Relaxed surfaces of GaZr3N2 (P63/mmc)

Miller indices refer to the conventional cell with roughly a = 3.2 Å, c = 19.6 Å. A slab's termination, or an adsorbate's site, needn't be the most stable one. Unless it was free, the lattice is the bulk crystal's, which may come from another functional.

A (10-10) slab (8 Ga, 16 N and 24 Zr atoms), relaxed in r2SCAN:
48
Lattice="3.2396 0 0 0 19.419 0 0 0 29.0278" pbc="T T F"
Ga 0 4.855 7.934
Zr 1.62 2.527 8.58
Zr 1.62 7.183 8.58
N 0 1.222 9.329
N 0 8.487 9.329
Ga 1.62 4.855 10.308
Zr 1.62 0.075 10.419
Zr 1.62 9.634 10.419
Zr 0 2.659 11.229
Zr 0 7.051 11.229
N 0 11.049 11.243
N 0 18.08 11.243
N 1.62 1.315 12.186
N 1.62 8.395 12.186
Zr 1.62 12.263 12.163
Zr 1.62 16.866 12.163
Ga 0 14.564 13.013
Ga 0 4.855 13.087
Zr 0 0.021 13.17
Zr 0 9.688 13.17
Zr 1.62 2.629 14.015
Zr 1.62 7.081 14.015
N 1.62 11.078 13.976
N 1.62 18.05 13.976
Zr 0 12.338 15.013
Zr 0 16.79 15.013
N 0 1.369 15.052
N 0 8.341 15.052
Zr 1.62 9.731 15.857
Ga 1.62 14.564 15.941
Zr 1.62 19.398 15.857
Ga 1.62 4.855 16.014
N 0 11.024 16.842
N 0 18.104 16.842
Zr 0 2.553 16.865
Zr 0 7.156 16.865
N 1.62 1.339 17.784
N 1.62 8.37 17.784
Zr 1.62 12.368 17.799
Zr 1.62 16.76 17.799
Zr 0 9.785 18.609
Zr 0 19.344 18.609
Ga 0 14.564 18.72
N 1.62 10.932 19.698
N 1.62 18.197 19.698
Zr 0 12.236 20.447
Zr 0 16.892 20.447
Ga 1.62 14.564 21.093

A (20-21) slab (16 Ga, 32 N and 48 Zr atoms), relaxed in r2SCAN with the first 54 atoms held:
96
Lattice="3.2396 0 0 1.6198 38.9392 0 0 0 29.9971" pbc="T T F"
N 1.62 0.97 11.908
Zr 1.62 28.851 12.047
N 3.24 17.792 12.186
N 1.62 8.041 12.419
Ga 1.62 33.693 12.397
Zr 3.24 21.723 12.47
Zr 1.62 11.972 12.703
Zr 1.62 38.535 12.747
Zr 3.24 26.159 12.79
Zr 1.62 16.407 13.024
Ga 3.24 4.438 13.097
N 3.24 30.09 13.074
N 1.62 20.338 13.308
Zr 3.24 9.28 13.446
N 3.24 37.161 13.585
Ga 3.24 14.122 13.796
N 1.62 27.409 13.818
Zr 1.62 2.153 13.869
Zr 3.24 18.964 14.146
Zr 1.62 31.34 14.102
Zr 1.62 6.588 14.189
Zr 1.62 35.776 14.423
N 1.62 10.519 14.473
Ga 3.24 23.806 14.496
N 3.24 0.768 14.707
Zr 3.24 28.648 14.845
N 1.62 17.59 14.984
N 3.24 7.838 15.217
Ga 3.24 33.491 15.195
Zr 1.62 21.521 15.268
Zr 3.24 11.77 15.501
Zr 3.24 38.333 15.545
Zr 1.62 25.957 15.589
Zr 3.24 16.205 15.822
Ga 1.62 4.236 15.895
N 1.62 29.888 15.873
N 3.24 20.136 16.106
Zr 1.62 9.078 16.245
N 1.62 36.959 16.383
Ga 1.62 13.92 16.594
N 3.24 27.207 16.617
Zr 3.24 1.951 16.667
Zr 1.62 18.762 16.944
Zr 3.24 31.138 16.901
Zr 3.24 6.386 16.988
Zr 3.24 35.574 17.221
N 3.24 10.317 17.272
Ga 1.62 23.604 17.294
N 1.62 0.566 17.505
Zr 1.62 28.446 17.644
N 3.24 17.388 17.783
N 1.62 7.636 18.016
Ga 1.62 33.288 17.993
Zr 3.24 21.319 18.066
Ga 3.24 4.833 7.944
Zr 1.62 2.461 8.406
Zr 1.62 7.108 8.748
N 3.239 1.104 9.044
Ga 3.24 24.181 9.341
N 3.24 8.362 9.589
Zr 1.62 21.822 9.811
Zr 3.239 38.806 10.035
Zr 1.62 26.451 10.14
Ga 1.62 4.647 10.321
N 3.24 20.455 10.454
Zr 1.62 9.443 10.747
N 1.619 37.324 10.746
N 3.24 27.732 10.945
Zr 3.24 2.373 11.064
Zr 3.24 6.787 11.377
Zr 1.62 19.219 11.443
Zr 3.24 36.091 11.626
N 3.24 10.803 11.679
Ga 1.62 24.009 11.72
Zr 1.62 11.593 18.31
Zr 1.62 38.072 18.25
Zr 3.24 25.831 18.382
Zr 1.62 15.997 18.631
N 3.239 29.682 18.66
N 1.62 20.014 18.915
Zr 3.24 8.95 18.954
N 3.239 36.842 19.237
Ga 3.239 13.731 19.379
N 1.619 26.956 19.425
Zr 3.24 18.535 19.639
Zr 1.619 30.96 19.721
Zr 1.619 35.476 19.885
N 1.62 10.033 20.111
Zr 3.239 28.31 20.351
N 1.62 17.298 20.629
Ga 3.239 33.229 20.642
Zr 3.24 11.291 20.948
Zr 3.24 15.935 21.281
N 1.62 29.391 21.521
Ga 1.62 13.567 21.754
Zr 3.239 30.638 22.241

A (10-11) slab (8 Ga, 16 N and 24 Zr atoms), relaxed in r2SCAN with the first 24 atoms held:
48
Lattice="3.2396 0 0 1.6198 19.6206 0 0 0 29.0285" pbc="T T F"
N 3.24 10.372 12.084
Zr 1.62 18.818 12.359
N 1.62 7.644 12.635
Ga 3.24 4.003 13.053
N 3.24 17.388 13.098
Zr 1.62 11.545 13.198
Zr 1.62 1.668 13.661
Zr 3.24 8.807 13.748
Zr 1.62 15.947 13.834
Zr 1.62 6.07 14.297
N 3.24 0.227 14.398
Ga 3.24 13.612 14.442
N 1.62 9.97 14.861
Zr 3.24 18.417 15.136
N 3.24 7.243 15.411
Ga 1.62 3.601 15.83
N 1.62 16.987 15.874
Zr 3.24 11.144 15.975
Zr 3.24 1.267 16.438
Zr 1.62 8.406 16.524
Zr 3.24 15.546 16.611
Zr 3.24 5.668 17.074
Ga 1.62 13.211 17.219
N 3.24 19.446 17.174
Ga 3.24 4.75 7.929
Zr 1.62 2.356 8.227
N 3.24 0.959 8.774
Zr 1.619 6.958 8.893
Zr 3.239 19.278 9.678
N 3.24 8.145 9.824
Ga 1.62 4.405 10.282
N 1.62 17.747 10.28
Zr 3.24 2.088 10.875
Zr 1.62 9.15 11.052
Zr 3.239 16.458 11.072
Zr 3.24 6.459 11.503
N 1.62 0.639 11.622
Ga 1.62 14.037 11.753
N 3.24 9.55 17.625
Zr 1.62 17.964 17.816
N 1.62 6.76 18.182
N 3.239 16.664 18.713
Zr 1.62 10.749 18.772
Zr 3.239 8.044 19.202
Zr 1.619 15.257 19.264
Ga 3.24 12.953 19.852
N 1.62 9.045 20.444
Zr 3.24 10.236 21.258

A (10-12) slab (8 Ga, 16 N and 24 Zr atoms), relaxed in r2SCAN:
48
Lattice="3.2396 0 0 0 20.2134 0 0 0 25.9522" pbc="T T F"
Zr 0 1.304 7.95
N 1.62 10.525 7.855
Ga 1.62 3.679 8.024
N 1.62 20.053 8.307
Zr 0 11.384 8.744
Zr 1.62 8.729 8.907
Zr 0 18.654 9.039
Zr 0 5.879 9.092
N 1.62 17.07 9.463
Zr 0 15.666 10.035
N 0 9.641 10.199
Ga 0 3.145 10.279
N 1.62 6.793 10.321
Ga 1.62 13.254 10.367
Zr 1.62 0.742 10.506
N 0 19.379 11.061
Zr 1.62 10.549 11.526
Zr 0 7.755 11.594
Zr 1.62 17.87 11.68
Zr 1.62 4.997 11.753
N 0 16.325 12.1
Zr 1.62 14.839 12.782
Ga 1.62 2.33 12.923
N 1.62 8.776 12.913
N 0 5.986 13.039
Ga 0 12.432 13.029
Zr 0 20.136 13.17
N 1.62 18.65 13.852
Zr 0 9.764 14.199
Zr 0 17.105 14.272
Zr 0 4.213 14.427
Zr 1.62 7.006 14.358
N 1.62 15.596 14.891
Zr 0 14.02 15.446
Ga 0 1.508 15.586
N 0 7.968 15.632
Ga 1.62 11.617 15.673
N 1.62 5.121 15.753
Zr 1.62 19.309 15.918
N 0 17.905 16.489
Zr 1.62 8.883 16.86
Zr 1.62 16.321 16.913
Zr 0 6.033 17.045
Zr 1.62 3.378 17.209
N 0 14.923 17.645
Ga 0 11.082 17.929
Zr 1.62 13.458 18.003
N 0 4.237 18.097
